Relaxed point defects in AgLi3Y4Se8 (R-3m)

Each is one defect in a periodic cell, named by the atoms that it adds and removes. Nearby atoms may have rearranged, and its site needn't be the most stable one. Unless it was free, the lattice is the bulk crystal's, which may come from another functional.

Se in place of one Li atom (Ag4Li11Se33Y16, charge -1), relaxed in r2SCAN:
64
Lattice="0 9.4355 6.5129 8.1714 -4.7178 6.5129 8.1714 4.7178 -6.5129" pbc="T T T"
Y 10.183 5.87 -3.31
Y 4.112 2.389 -3.235
Y 8.173 2.363 -3.217
Y 6.113 5.901 -3.232
Se 10.386 1.296 -1.728
Se 10.103 8.236 -1.684
Se 2.137 1.149 -1.58
Se 6.139 1.352 -1.564
Se 4.081 4.73 -1.589
Se 8.159 4.761 -1.59
Li 12.249 0.044 0.026
Li 2.046 3.52 0.024
Li 6.177 3.546 0.024
Li 14.217 3.527 0.002
Li 10.22 3.557 -0.003
Ag 4.088 7.104 0.025
Li 9.961 10.524 0.049
Li 8.119 7.093 0.05
Li 6.101 10.6 0.107
Se 14.284 -1.151 1.635
Se 4.1 2.294 1.623
Se 16.288 2.366 1.605
Se 10.216 5.928 1.632
Se 14.251 5.918 1.618
Se 12.196 9.343 1.588
Se 10.036 12.983 1.592
Se 10.265 -1.154 1.697
Se 8.198 2.437 1.68
Se 12.247 2.389 1.659
Se 6.119 5.989 1.738
Se 4.113 9.427 1.746
Se 6.604 -0.886 1.845
Se 8.047 9.386 1.768
Y 4.022 4.625 3.107
Y 16.278 4.713 3.205
Y 8.188 4.779 3.234
Y 10.216 1.214 3.292
Y 12.232 4.743 3.285
Y 10.19 8.309 3.287
Y 14.222 8.283 3.283
Y 6.115 1.328 3.394
Y 8.282 -2.37 3.46
Y 6.011 8.248 3.68
Se 3.626 6.834 4.704
Se 6.004 -3.446 4.797
Se 4.07 -0.083 4.782
Se 16.234 7.037 4.85
Se 10.178 3.593 4.916
Se 14.289 3.567 4.888
Se 6.12 3.664 4.909
Se 12.229 7.093 4.933
Se 8.189 0.064 4.981
Se 8.278 7.038 4.958
Ag 8.32 9.576 6.081
Ag 4.016 2.281 6.213
Li 8.174 2.338 6.533
Li 6.332 5.603 6.529
Se 5.077 7.776 6.533
Li 10.265 5.98 6.562
Se 10.125 1.181 8.085
Se 8.099 4.795 8.171
Y 4.172 7.198 9.3
Y 10.083 3.604 9.691
Ag 8.099 4.776 12.68

Se in place of one Li atom (Ag4Li11Se33Y16, charge -3), relaxed in r2SCAN:
64
Lattice="0 9.4355 6.5129 8.1714 -4.7178 6.5129 8.1714 4.7178 -6.5129" pbc="T T T"
Ag 8.193 4.647 -6.244
Y 8.179 9.461 -3.217
Y 4.081 2.188 -2.822
Se 8.222 4.788 -1.719
Se 10.179 8.196 -1.702
Se 6.643 1.488 -1.591
Se 4.081 4.77 -1.574
Se 8.128 11.748 -1.537
Li 10.184 3.531 -0.107
Li 6.236 3.592 -0.006
Li 8.168 7.096 -0.014
Li 10.26 10.481 0.007
Li 6.055 10.552 0.119
Ag 4.092 7.087 0.22
Ag 8.143 -0.082 0.255
Se 4.095 2.308 1.527
Se 8.224 2.439 1.626
Se 12.26 2.373 1.616
Se 16.285 2.442 1.625
Se 10.204 5.901 1.644
Se 10.339 -1.198 1.657
Se 14.176 -1.195 1.662
Se 6.218 5.969 1.658
Se 8.128 9.36 1.661
Se 12.255 9.388 1.668
Se 4.078 9.474 1.73
Y 4.083 4.659 3
Y 8.244 11.854 3.015
Y 2.062 1.182 3.135
Y 6.111 1.184 3.151
Y 10.219 1.166 3.238
Y 14.295 1.164 3.245
Y 12.257 4.727 3.246
Y 8.166 4.745 3.289
Y 10.177 8.269 3.296
Y 2.174 8.358 3.675
Y 5.99 8.356 3.666
Se 4.081 -0.002 4.841
Se 8.12 0.069 4.798
Se 6.164 3.48 4.818
Se 10.266 10.634 4.848
Se 14.245 10.635 4.846
Se 9.691 -3.221 4.921
Se 10.222 3.547 4.871
Se 14.284 3.546 4.876
Se 4.091 6.489 4.919
Se 12.253 7.061 4.889
Se 8.209 7.026 4.977
Se 4.081 9.432 5.348
Li 6.165 -1.196 6.413
Ag 4.091 2.396 6.427
Li 10.071 -1.079 6.463
Li 8.175 2.381 6.493
Li 6.093 5.735 6.49
Li 12.25 9.442 6.464
Li 10.285 5.83 6.62
Se 2.166 8.249 8.076
Se 6.003 8.265 8.079
Se 6.145 1.18 8.162
Se 10.128 1.261 8.177
Se 8.214 4.642 8.173
Y 8.093 7.135 9.519
Y 6.161 3.55 9.807
Y 4.087 7.065 9.754

Se in place of one Li atom (Ag4Li11Se33Y16, charge +2, atomic moments summing to 0.7 μB), loosely relaxed in r2SCAN:
64
Lattice="0 9.4355 6.5129 8.1714 -4.7178 6.5129 8.1714 4.7178 -6.5129" pbc="T T T"
Se 8.165 7.072 -4.875
Y 12.222 2.349 -3.204
Y 10.192 5.937 -3.199
Se 10.199 1.214 -1.661
Se 4.067 4.65 -1.647
Se 8.146 4.668 -1.638
Se 12.24 4.699 -1.628
Se 10.178 8.279 -1.609
Se 6.045 1.11 -1.52
Ag 8.427 0.017 0.014
Li 14.274 3.548 0.037
Li 10.195 3.558 0.029
Li 8.165 7.065 -0.024
Li 6.145 3.665 0.065
Ag 12.235 7.101 0.115
Se 6.045 -1.093 1.515
Se 2.112 -1.145 1.611
Se 8.116 2.349 1.643
Se 12.236 2.34 1.629
Se 6.138 5.845 1.602
Se 10.173 5.88 1.624
Se 8.143 9.459 1.644
Se 4.061 2.406 1.689
Se 6.117 12.922 1.657
Y 6.113 8.171 3.132
Y 8.286 11.864 3.126
Y 10.193 8.239 3.232
Y 14.283 8.255 3.24
Y 10.202 1.195 3.271
Y 14.275 1.178 3.262
Y 4.049 4.707 3.252
Y 8.182 4.72 3.259
Y 12.242 4.714 3.251
Y 16.324 4.715 3.254
Y 6.106 1.269 3.383
Se 6.112 -3.488 4.845
Se 4.048 7.023 4.808
Se 8.144 -0.03 4.857
Se 14.304 3.544 4.877
Se 6.131 3.592 4.912
Se 10.171 3.552 4.884
Se 8.112 7.088 4.871
Se 12.234 7.093 4.873
Se 2.112 10.574 4.899
Ag 12.237 2.327 6.392
Li 6.148 5.775 6.441
Li 2.027 5.854 6.444
Li 8.164 2.361 6.529
Li 10.204 5.88 6.472
Li 14.283 5.877 6.472
Se 4.57 9.441 6.501
Li 12.269 9.435 6.507
Ag 16.328 9.438 6.503
Li 10.185 -1.135 6.575
Se 6.138 1.166 8.143
Se 10.187 1.151 8.114
Se 12.25 4.73 8.136
Se 8.148 4.767 8.138
Se 4.07 4.78 8.154
Se 10.207 8.217 8.163
Y 10.179 3.499 9.695
Y 12.222 7.085 9.709
Y 8.282 6.996 9.878
Se 8.162 2.356 11.38

Se in place of one Li atom (Ag4Li11Se33Y16, charge -2, atomic moments summing to 0.7 μB), relaxed in r2SCAN:
64
Lattice="0 9.4355 6.5129 8.1714 -4.7178 6.5129 8.1714 4.7178 -6.5129" pbc="T T T"
Ag 8.161 4.66 -6.214
Y 8.172 9.461 -3.218
Y 4.082 2.198 -2.894
Se 10.23 1.204 -1.659
Se 8.215 4.785 -1.714
Se 10.183 8.2 -1.697
Se 14.254 1.195 -1.646
Se 6.538 1.508 -1.578
Se 4.078 4.753 -1.593
Se 8.139 11.77 -1.559
Li 10.184 3.543 -0.097
Li 6.236 3.655 -0.009
Li 8.174 7.09 -0.031
Li 10.187 10.451 0.02
Li 6.053 10.572 0.078
Ag 4.086 7.07 0.199
Ag 8.175 -0.057 0.318
Se 4.089 2.323 1.519
Se 8.211 2.441 1.629
Se 12.254 2.374 1.613
Se 10.19 5.902 1.648
Se 8.139 9.378 1.644
Se 6.208 5.955 1.652
Se 12.252 9.409 1.665
Se 4.074 9.478 1.695
Y 4.074 4.651 3.03
Y 8.24 11.858 3.047
Y 2.056 1.182 3.129
Y 6.113 1.183 3.164
Y 10.217 1.172 3.238
Y 14.291 1.173 3.238
Y 12.254 4.73 3.242
Y 8.172 4.739 3.306
Y 10.194 8.266 3.294
Y 12.258 11.786 3.259
Y 6.063 8.312 3.494
Y 2.156 8.351 3.584
Se 4.073 0.008 4.839
Se 8.127 0.066 4.818
Se 6.129 3.508 4.825
Se 9.81 -3.29 4.931
Se 10.219 3.548 4.877
Se 14.281 3.547 4.876
Se 3.999 6.562 4.928
Se 12.25 7.067 4.887
Se 8.184 7.054 4.961
Se 4.323 9.267 5.357
Li 6.152 -1.188 6.425
Li 10.08 -1.093 6.459
Ag 4.078 2.369 6.487
Li 8.176 2.383 6.51
Li 6.088 5.764 6.509
Li 12.251 9.437 6.483
Li 10.272 5.841 6.603
Se 8.118 -2.275 8.129
Se 2.147 8.244 8.07
Se 6.041 8.248 8.123
Se 6.147 1.182 8.159
Se 10.134 1.266 8.176
Se 8.219 4.659 8.178
Se 10.338 8.222 8.184
Se 14.168 8.228 8.178
Y 8.112 7.125 9.597
Y 6.152 3.552 9.8

Se in place of one Ag atom (Ag3Li12Se33Y16, charge +3), relaxed in r2SCAN:
64
Lattice="0 9.4355 6.5129 8.1714 -4.7178 6.5129 8.1714 4.7178 -6.5129" pbc="T T T"
Se 10.07 3.622 -4.958
Se 6.262 3.61 -4.941
Se 8.178 6.924 -4.945
Y 8.166 2.315 -3.105
Y 6.096 5.915 -3.116
Y 10.25 5.922 -3.103
Se 6.051 1.2 -1.615
Se 10.283 1.202 -1.622
Se 4.071 4.647 -1.624
Se 12.273 4.646 -1.621
Se 8.171 4.718 -1.57
Se 6.182 8.303 -1.626
Se 10.157 8.311 -1.617
Li 4.137 0.002 -0.003
Ag 8.171 -0.001 0.002
Li 14.256 3.559 -0.004
Ag 4.086 7.075 -0.001
Li 10.23 10.571 0.003
Li 6.127 3.539 0.071
Li 10.208 3.54 0.071
Li 8.17 7.082 0.071
Se 8.172 2.362 1.623
Se 6.131 5.896 1.623
Se 10.213 5.897 1.622
Se 4.044 2.334 1.663
Se 12.305 2.331 1.654
Se 8.171 9.484 1.662
Y 4.105 11.801 3.243
Y 6.139 1.195 3.254
Y 10.208 1.197 3.254
Y 0.003 4.714 3.253
Y 4.1 4.72 3.257
Y 8.175 4.716 3.255
Y 12.24 4.713 3.252
Y 6.134 8.244 3.256
Y 10.204 8.242 3.253
Se 8.172 -0.048 4.844
Se 12.299 7.1 4.843
Se 6.129 3.541 4.887
Se 10.215 3.539 4.887
Se 4.038 7.104 4.852
Se 8.169 7.074 4.885
Li 8.173 2.352 6.438
Li 6.128 5.898 6.438
Li 10.211 5.893 6.44
Li 10.228 -1.151 6.51
Ag 4.088 2.361 6.517
Li 14.272 5.863 6.509
Se 0.032 9.429 6.518
Li 12.204 9.431 6.51
Se 6.187 1.126 8.129
Se 10.162 1.135 8.133
Se 8.175 4.717 8.077
Se 4.063 4.794 8.128
Se 12.268 4.786 8.134
Se 6.053 8.239 8.127
Se 10.291 8.232 8.129
Y 6.092 3.524 9.613
Y 10.245 3.52 9.622
Y 8.166 7.117 9.615
Y 4.117 7.058 9.793
Se 6.255 5.824 11.447
Se 8.164 2.512 11.455
Se 10.072 5.822 11.461

Se in place of one Ag atom (Ag3Li12Se33Y16, charge +1), relaxed in r2SCAN:
64
Lattice="0 9.4355 6.5129 8.1714 -4.7178 6.5129 8.1714 4.7178 -6.5129" pbc="T T T"
Se 10.202 3.545 -4.867
Y 12.167 2.41 -3.287
Y 4.048 2.314 -3.156
Y 8.189 9.487 -3.152
Se 4.135 4.727 -1.676
Se 8.152 4.727 -1.698
Se 6.141 8.204 -1.676
Li 2.18 3.539 -0.093
Li 6.186 10.49 -0.088
Li 10.195 3.548 0.023
Li 6.167 3.556 -0.02
Li 8.176 7.034 -0.02
Ag 8.124 -0.028 0.201
Ag 12.267 7.133 0.213
Ag 4.095 7.07 0.312
Se 15.323 0.594 0.474
Se 4.129 2.339 1.613
Se 8.204 2.393 1.616
Se 12.244 2.365 1.575
Se 0.246 2.489 1.595
Se 6.196 5.858 1.625
Se 10.201 5.853 1.614
Se 8.209 9.406 1.613
Se 4.119 9.487 1.623
Se 6.141 12.697 1.597
Y 6.17 1.177 3.214
Y 10.23 1.183 3.239
Y 14.277 1.191 3.165
Y 4.11 4.704 3.236
Y 12.263 4.7 3.236
Y 2.06 8.247 3.236
Y 6.15 8.241 3.237
Y 10.238 8.224 3.213
Y 2.122 1.157 3.308
Y 8.185 4.707 3.307
Y 8.232 11.734 3.308
Se 8.196 -0.033 4.837
Se 12.296 7.069 4.837
Se 4.13 -0.015 4.889
Se 2.052 3.538 4.888
Se 6.142 3.513 4.88
Se 10.239 3.524 4.88
Se 4.095 7.068 4.852
Se 8.2 7.072 4.879
Se 6.133 10.607 4.888
Se 10.249 10.581 4.892
Li 6.059 -0.912 6.442
Li 11.989 9.359 6.446
Li 8.226 2.34 6.464
Li 6.146 5.886 6.454
Li 10.254 5.858 6.464
Li 2.007 5.985 6.499
Li 3.994 9.424 6.494
Se 6.196 1.115 8.12
Se 10.185 1.124 8.136
Se 8.201 4.7 8.093
Se 10.303 8.233 8.118
Se 4.131 4.78 8.163
Se 6.1 8.188 8.161
Y 6.164 3.458 9.668
Y 8.261 7.085 9.667
Se 6.136 5.895 11.313
Se 8.173 2.381 11.377
Se 10.194 5.884 11.378

Se in place of one Ag atom (Ag3Li12Se33Y16, charge +2, atomic moments summing to 0.7 μB), relaxed in r2SCAN:
64
Lattice="0 9.4355 6.5129 8.1714 -4.7178 6.5129 8.1714 4.7178 -6.5129" pbc="T T T"
Se 8.17 6.969 -4.907
Se 6.088 3.538 -4.807
Y 8.175 9.29 -3.344
Y 6.082 5.894 -3.157
Y 8.102 2.321 -3.123
Y 12.374 2.291 -3.132
Y 10.221 5.927 -3.148
Se 6.066 1.166 -1.591
Se 10.242 1.219 -1.643
Se 8.164 4.721 -1.584
Se 12.247 4.674 -1.639
Se 6.173 8.312 -1.629
Se 10.174 8.302 -1.623
Li 12.262 -0.015 0.048
Li 10.195 3.544 0.045
Ag 4.076 7.07 0.017
Li 8.149 7.083 0.05
Ag 8.161 -0.027 0.123
Li 6.108 3.546 0.058
Ag 12.305 7.082 0.134
Se 10.06 13.021 1.525
Se 4.036 2.345 1.644
Se 8.156 2.392 1.624
Se 12.282 2.36 1.641
Se 6.139 5.893 1.624
Se 10.201 5.905 1.627
Se 8.166 9.483 1.644
Y 6.118 1.196 3.239
Y 10.204 1.203 3.239
Y 4.089 4.731 3.237
Y 6.132 8.245 3.246
Y 12.251 -2.346 3.264
Y 8.161 4.727 3.269
Y 12.253 4.723 3.251
Y 10.193 8.263 3.258
Se 8.158 -0.015 4.835
Se 4.036 7.107 4.848
Se 12.288 7.111 4.839
Se 12.214 -0.019 4.914
Se 6.108 3.544 4.879
Se 10.203 3.558 4.877
Se 8.165 7.08 4.882
Se 0.02 7.234 4.983
Li 10.223 -1.175 6.446
Li 8.178 2.372 6.442
Li 6.128 5.909 6.445
Li 10.222 5.909 6.434
Li 4.166 9.48 6.44
Li 6.147 -1.191 6.499
Li 2.12 5.755 6.495
Se 0.185 9.134 6.516
Li 14.221 5.889 6.577
Se 8.169 4.72 8.073
Se 4.064 4.797 8.134
Se 12.291 4.769 8.1
Se 6.032 8.239 8.132
Se 10.272 8.271 8.092
Se 6.2 1.156 8.151
Se 10.15 1.17 8.155
Y 6.098 3.555 9.649
Y 10.271 3.588 9.627
Y 8.196 7.12 9.637
Se 10.214 5.937 11.308
Se 6.235 5.85 11.411

Se in place of one Y atom (Ag4Li12Se33Y15, charge -1), loosely relaxed in r2SCAN:
64
Lattice="0 9.4355 6.5129 8.1714 -4.7178 6.5129 8.1714 4.7178 -6.5129" pbc="T T T"
Ag 8.108 4.68 -6.454
Y 4.101 2.344 -3.159
Se 8.141 4.699 -1.683
Se 12.243 4.65 -1.683
Li 12.234 0.043 -0.036
Li 10.116 3.502 0.019
Li 14.233 3.572 -0.017
Li 8.071 7.036 -0.002
Li 6.262 3.606 0.121
Ag 8.162 0.169 0.403
Ag 4.11 6.988 0.363
Se 10.317 6.023 1.314
Se 4.068 2.332 1.585
Se 12.213 2.395 1.617
Se 16.307 2.362 1.611
Se 6.168 5.874 1.602
Se 14.253 5.884 1.641
Se 8.187 9.403 1.586
Se 8.18 2.455 1.672
Y 6.099 8.198 3.13
Y 2.03 1.17 3.234
Y 6.152 1.243 3.218
Y 10.153 1.193 3.195
Y 14.249 1.19 3.244
Y 4.164 4.687 3.214
Y 16.271 4.703 3.232
Y 10.244 8.218 3.234
Y 8.16 11.758 3.227
Y 12.24 11.769 3.225
Y 12.141 4.765 3.293
Se 9.182 5.306 3.634
Se 8.14 -0.029 4.845
Se 1.982 3.564 4.818
Se 4.077 7.057 4.824
Se 10.215 10.585 4.841
Se 12.223 0 4.864
Se 6.137 3.53 4.857
Se 14.258 3.559 4.85
Se 12.297 7.122 4.907
Se 6.155 10.536 4.859
Se 14.274 10.621 4.861
Se 8.17 7.177 4.972
Se 10.335 3.356 5.104
Ag 4.107 2.38 6.117
Li 8.038 2.35 6.407
Li 6.047 5.722 6.446
Li 10.187 -1.171 6.484
Li 2.042 5.842 6.463
Li 14.317 5.873 6.461
Li 4.097 9.398 6.482
Li 10.307 5.958 6.617
Se 10.144 1.13 8.135
Se 4.086 4.717 8.132
Se 8.169 4.709 8.107
Se 12.236 4.789 8.147
Se 2.047 8.225 8.112
Se 6.094 8.205 8.098
Se 10.264 8.206 8.154
Se 14.25 8.231 8.159
Y 6.138 3.538 9.745
Y 10.197 3.513 9.731
Y 8.154 7.058 9.737
Se 8.163 2.337 11.373
Se 10.192 5.872 11.388

Se in place of one Y atom (Ag4Li12Se33Y15, charge -3), relaxed in r2SCAN:
64
Lattice="0 9.4355 6.5129 8.1714 -4.7178 6.5129 8.1714 4.7178 -6.5129" pbc="T T T"
Y 6.131 5.888 -3.233
Se 12.262 4.585 -1.683
Se 8.196 4.698 -1.654
Se 6.219 8.285 -1.705
Se 6.127 1.186 -1.629
Li 2.097 3.57 0.022
Li 14.266 3.569 0.003
Li 6.12 10.544 -0.028
Li 10.277 10.504 0.006
Li 6.221 3.492 0.091
Li 10.111 3.591 0.143
Li 8.21 6.907 0.154
Ag 8.19 0.19 0.442
Se 5.848 5.923 1.204
Se 10.461 5.91 1.426
Se 0.027 2.325 1.624
Se 4.114 2.33 1.632
Se 12.274 2.32 1.619
Se 2.082 5.874 1.633
Se 8.174 9.441 1.598
Se 6.137 12.943 1.646
Se 10.277 -1.194 1.693
Se 8.148 2.476 1.707
Se 12.208 9.4 1.688
Y 0.057 4.71 3.193
Y 12.22 4.695 3.233
Y 10.061 8.032 3.238
Y 2.066 8.209 3.236
Y 14.271 8.205 3.217
Y 2.094 1.17 3.285
Y 6.166 1.204 3.283
Y 10.169 1.268 3.265
Y 4.287 4.733 3.251
Se 7.587 6.03 3.325
Y 6.138 8.234 3.251
Y 4.116 11.746 3.254
Y 12.238 11.707 3.258
Y 8.205 11.75 3.277
Se 12.233 -0.07 4.816
Se 2.044 3.574 4.794
Se 10.156 3.602 4.831
Se 10.222 10.548 4.845
Se 8.191 -0.028 4.89
Se 0.009 7.032 4.854
Se 12.267 7.039 4.87
Se 4.095 7.07 4.898
Se 2.071 10.596 4.87
Se 14.296 10.58 4.872
Se 6.075 3.425 4.986
Se 8.363 7.313 5.387
Ag 12.153 2.429 6.069
Ag 4.096 2.304 6.32
Li 8.189 2.456 6.407
Li 6.267 5.78 6.391
Li 10.281 5.767 6.45
Ag 0.023 9.374 6.487
Li 4.155 9.399 6.535
Li 12.183 9.396 6.467
Se 12.258 4.723 8.138
Se 2.078 8.223 8.149
Se 6.207 1.131 8.155
Se 8.183 4.691 8.166
Se 6.083 8.201 8.203
Y 8.178 7.068 9.757

Se in place of one Y atom (Ag4Li12Se33Y15, charge -5), relaxed in r2SCAN:
64
Lattice="0 9.4355 6.5129 8.1714 -4.7178 6.5129 8.1714 4.7178 -6.5129" pbc="T T T"
Se 6.178 3.572 -4.884
Se 8.183 7.051 -4.879
Y 8.188 2.362 -3.195
Y 6.129 5.918 -3.186
Se 12.235 4.592 -1.665
Se 10.087 8.306 -1.664
Se 8.191 4.737 -1.598
Li 12.195 0.043 -0.008
Li 6.132 10.566 -0.01
Li 4.271 0.066 0.056
Li 10.283 3.422 0.063
Li 2.187 3.657 0.066
Li 8.115 7.192 0.07
Ag 11.625 6.709 0.428
Li 7.541 4.345 1.139
Se 8.347 1.944 1.334
Se 5.87 6.25 1.342
Se 2.028 -1.153 1.629
Se 4.054 2.342 1.616
Se 12.311 2.367 1.633
Se 8.205 9.484 1.631
Se 6.147 -1.063 1.689
Se 2.145 5.853 1.686
Se 14.303 5.853 1.718
Se 12.214 9.461 1.724
Se 9.904 5.725 1.87
Y 8.167 -2.282 3.193
Y 2.105 8.213 3.186
Y 2.107 1.218 3.316
Y 10.2 1.254 3.272
Y 6.204 1.464 3.306
Y 4.38 4.644 3.303
Y 12.188 4.726 3.267
Y 6.184 8.217 3.266
Y 10.182 8.203 3.27
Se 7.162 4.127 3.532
Se 12.242 -0.086 4.776
Se 14.391 3.63 4.803
Se 6.042 10.655 4.772
Se 10.332 10.665 4.804
Se 8.184 0.052 4.91
Se 10.288 3.543 4.929
Se 4.135 7.071 4.902
Se 8.208 7.14 4.921
Se 12.281 7.099 4.89
Se 5.235 3.029 5.516
Li 7.874 2.812 5.833
Li 6.421 5.395 5.802
Ag 12.256 2.317 6.079
Ag 8.13 9.452 6.063
Li 6.085 -1.035 6.472
Li 2.151 5.793 6.468
Li 10.177 5.871 6.461
Se 8.182 4.725 8.108
Se 12.26 4.777 8.128
Se 10.262 8.23 8.129
Y 8.235 0.027 9.663
Y 6.133 3.543 9.707
Y 4.138 7.126 9.655
Y 12.253 7.08 9.685
Se 8.198 2.363 11.349
Se 6.134 5.927 11.346
Se 10.233 5.908 11.322
Ag 8.208 4.752 12.866

Se in place of one Y atom (Ag4Li12Se33Y15, charge -2, atomic moments summing to 0.7 μB), loosely relaxed in r2SCAN:
64
Lattice="0 9.4355 6.5129 8.1714 -4.7178 6.5129 8.1714 4.7178 -6.5129" pbc="T T T"
Y 6.117 5.867 -3.259
Se 12.259 4.642 -1.676
Se 8.171 4.696 -1.653
Se 6.201 8.267 -1.697
Se 8.18 11.737 -1.649
Li 2.069 3.544 -0.012
Li 14.284 3.527 -0.007
Li 8.151 7.008 0.044
Li 10.264 10.531 0.007
Li 6.113 10.556 0.008
Ag 8.191 14.074 -0.025
Li 6.197 3.554 0.1
Li 10.127 3.559 0.079
Ag 8.173 0.19 0.604
Se 5.821 5.988 1.306
Se 10.508 5.981 1.366
Se 4.089 2.322 1.613
Se 12.263 2.325 1.616
Se 2.034 5.877 1.624
Se 8.177 9.45 1.587
Se 6.124 12.934 1.622
Se 8.153 2.525 1.713
Se 4.1 9.417 1.655
Se 12.241 9.413 1.669
Y 2.05 1.152 3.245
Y 10.165 1.256 3.25
Y 4.165 4.701 3.226
Y 6.21 8.141 3.233
Y 10.116 8.116 3.232
Y 6.169 1.234 3.257
Y 12.221 4.68 3.252
Se 8.036 6.03 3.345
Y 2.071 8.206 3.254
Y 14.285 8.211 3.259
Y 4.117 11.722 3.254
Y 8.18 11.745 3.266
Y 12.226 11.727 3.277
Se 12.23 -0.088 4.814
Se 2.021 3.543 4.812
Se 8.17 -0.025 4.878
Se 6.082 3.504 4.914
Se 10.224 3.554 4.876
Se 4.124 7.036 4.894
Se 12.246 7.033 4.886
Se 2.058 10.588 4.873
Se 6.127 10.581 4.862
Se 10.21 10.572 4.865
Se 14.29 10.589 4.881
Se 8.29 7.314 5.364
Ag 12.193 2.341 6.118
Ag 4.206 2.329 6.319
Li 8.196 2.463 6.383
Li 6.107 5.746 6.522
Li 10.305 5.75 6.515
Li 4.144 9.408 6.496
Li 12.198 9.401 6.488
Se 8.174 -2.393 8.111
Se 6.162 1.15 8.139
Se 2.067 8.212 8.138
Se 8.176 4.677 8.172
Se 6.076 8.208 8.173
Se 10.262 8.222 8.165
Y 8.194 -0.016 9.69
Y 8.174 7.057 9.755

Se in place of one Y atom (Ag4Li12Se33Y15, charge -4, atomic moments summing to 0.7 μB), relaxed in r2SCAN:
64
Lattice="0 9.4355 6.5129 8.1714 -4.7178 6.5129 8.1714 4.7178 -6.5129" pbc="T T T"
Se 6.171 3.568 -4.892
Se 8.182 7.056 -4.88
Y 8.176 2.36 -3.199
Y 6.125 5.911 -3.191
Se 12.26 4.635 -1.666
Se 10.14 8.3 -1.655
Se 8.199 4.74 -1.608
Li 12.203 0.021 0.006
Li 4.226 0.063 0.036
Li 10.327 3.382 0.029
Li 2.168 3.622 0.042
Li 8.101 7.251 0.042
Li 6.117 10.579 0.008
Ag 11.754 6.739 0.381
Li 7.566 4.369 1.011
Se 8.35 1.982 1.345
Se 5.878 6.24 1.33
Se 2.033 -1.16 1.628
Se 4.055 2.342 1.61
Se 12.313 2.364 1.633
Se 8.202 9.487 1.629
Se 6.138 -1.091 1.665
Se 2.103 5.864 1.659
Se 14.281 5.853 1.702
Se 12.214 9.44 1.694
Se 9.936 5.757 1.817
Y 8.165 -2.299 3.196
Y 6.223 1.432 3.241
Y 4.334 4.675 3.248
Y 2.092 8.224 3.19
Y 2.102 1.215 3.298
Y 10.219 1.235 3.267
Y 12.157 4.705 3.283
Y 6.181 8.229 3.261
Y 10.162 8.202 3.276
Se 7.071 4.136 3.561
Se 12.246 -0.096 4.782
Se 14.38 3.631 4.807
Se 6.039 10.655 4.777
Se 10.331 10.666 4.806
Se 8.177 0.042 4.893
Se 10.241 3.528 4.922
Se 4.123 7.066 4.89
Se 8.191 7.135 4.922
Se 12.266 7.09 4.887
Se 5.432 3.108 5.438
Ag 12.242 2.317 6.058
Li 8.021 2.623 6.133
Li 6.351 5.589 6.058
Ag 8.128 9.464 6.067
Li 6.105 -1.079 6.477
Li 2.117 5.837 6.477
Li 10.169 5.875 6.455
Se 8.166 4.715 8.111
Se 12.248 4.765 8.121
Se 10.251 8.224 8.124
Y 8.231 0.013 9.686
Y 6.123 3.54 9.732
Y 4.13 7.117 9.668
Y 12.251 7.073 9.681
Se 8.191 2.353 11.349
Se 6.124 5.925 11.348
Se 10.224 5.905 11.327
Ag 8.193 4.739 12.884

Li in place of one Se atom (Ag4Li13Se31Y16, charge +1), loosely relaxed in r2SCAN:
64
Lattice="0 9.4355 6.5129 8.1714 -4.7178 6.5129 8.1714 4.7178 -6.5129" pbc="T T T"
Y 6.15 5.885 -3.282
Se 4.112 4.678 -1.664
Se 8.207 4.708 -1.671
Se 10.266 1.26 -1.578
Se 6.219 8.244 -1.634
Li 7.859 6.736 -0.087
Li 12.311 0.03 0.046
Li 6.145 3.464 -0.038
Li 10.266 3.621 0.006
Li 6.163 10.597 0.007
Li 10.204 8.266 0.548
Se 4.107 2.347 1.575
Se 0.042 2.391 1.636
Se 8.194 2.374 1.615
Se 12.282 2.369 1.629
Se 2.038 5.847 1.637
Se 6.181 5.898 1.597
Se 4.125 9.419 1.613
Se 6.166 12.951 1.613
Se 10.207 5.985 1.67
Se 8.262 9.385 1.669
Se 12.177 9.401 1.667
Y 2.053 1.08 3.117
Y 4.183 4.756 3.118
Y 6.144 1.174 3.24
Y 10.22 1.172 3.244
Y 8.185 4.696 3.236
Y 12.284 4.723 3.246
Y 2.068 8.248 3.229
Y 6.157 8.247 3.253
Y 8.193 11.775 3.256
Y 10.235 8.247 3.547
Se 4.074 -0.01 4.834
Se 6.13 3.553 4.839
Se 4.112 7.05 4.842
Se 6.114 10.623 4.841
Se 8.18 -0.005 4.867
Se 10.207 3.56 4.855
Se 0.056 7.006 4.874
Se 8.128 6.993 4.932
Se 12.335 7.032 4.947
Se 2.09 10.612 4.851
Ag 3.319 2.799 5.165
Ag 12.226 2.34 6.364
Li 2.178 6.348 6.423
Ag 8.181 9.43 6.355
Li 10.24 -1.192 6.47
Li 6.1 -1.081 6.499
Li 8.082 2.333 6.499
Li 6.086 5.812 6.521
Li 4.16 9.458 6.474
Li 10.216 5.838 6.559
Se 8.177 4.693 8.142
Se 2.071 8.211 8.115
Se 6.128 8.232 8.13
Se 10.235 8.244 8.123
Se 6.194 1.145 8.174
Y 8.156 0.005 9.738
Y 12.262 7.075 9.712
Y 6.135 3.517 9.757
Y 4.114 7.07 9.75
Y 8.182 7.077 9.759
Se 6.107 5.894 11.37
Ag 8.172 4.755 12.883
